Relaxed point defects in K3CuGeSi3 (Pmn21)

Each is one defect in a periodic cell, named by the atoms that it adds and removes. Nearby atoms may have rearranged, and its site needn't be the most stable one. Unless it was free, the lattice is the bulk crystal's, which may come from another functional.

One Cu vacancy (Cu7Ge8K24Si24, net moment 1 μB), relaxed in r2SCAN:
63
Lattice="0 11.4279 6.6288 0 22.8558 0 -11.9707 -11.4279 -13.2576" pbc="T T T"
K -9.136 -4.754 -9.924
K -9.146 0.949 -9.888
K -9.135 6.679 -9.937
K -9.144 12.376 -9.933
Si -10.705 7.722 -6.665
Si -10.711 13.372 -6.666
Si -10.708 19.016 -6.665
K -8.794 -0.983 -6.599
Si -10.734 1.838 -6.648
K -6.077 2.533 -6.636
K -8.985 4.735 -6.618
K -6.083 8.223 -6.641
K -8.793 10.575 -6.595
K -8.776 16.201 -6.612
Si -6.01 5.471 -4.553
Si -5.961 16.899 -4.553
Si -5.985 -0.241 -4.547
Si -5.986 11.187 -4.547
Cu -5.984 1.811 -3.357
Si -4.733 3.824 -3.38
Cu -5.986 7.524 -3.357
Cu -5.987 13.239 -3.357
Si -7.238 15.252 -3.38
Cu -5.985 18.952 -3.357
Si -7.235 3.825 -3.324
Si -7.237 9.539 -3.347
Si -4.736 9.54 -3.348
Si -4.735 15.252 -3.324
Si -7.234 20.967 -3.348
Si -4.734 20.967 -3.347
Ge -5.954 5.456 -1.975
Ge -5.987 11.172 -1.974
Ge -6.017 16.883 -1.975
Ge -5.984 22.6 -1.974
Si -1.237 1.838 -0.019
K -2.985 4.735 0.011
Si -1.266 7.722 -0.037
K -5.887 8.223 -0.012
K -3.178 10.575 0.034
Si -1.26 13.372 -0.037
K -3.194 16.201 0.017
Si -1.262 19.016 -0.037
K -3.176 21.872 0.03
K -5.894 25.389 -0.008
Ge 0 6.089 1.297
Ge 0 17.4 1.335
Ge 0 11.784 1.366
Ge 0 23.067 1.356
K 0 26.127 3.167
K 0 8.959 3.296
K -2.836 18.107 3.32
K 0 20.382 3.339
K -2.826 23.804 3.325
K -2.834 29.529 3.334
K -2.825 12.377 3.369
K 0 14.715 3.48
Si 0 11.628 5.401
Si 0 17.549 5.367
Si 0 23.17 5.388
Si 0 28.83 5.368
Cu 0 21.149 6.625
Cu 0 26.791 6.568
Cu 0 32.441 6.604
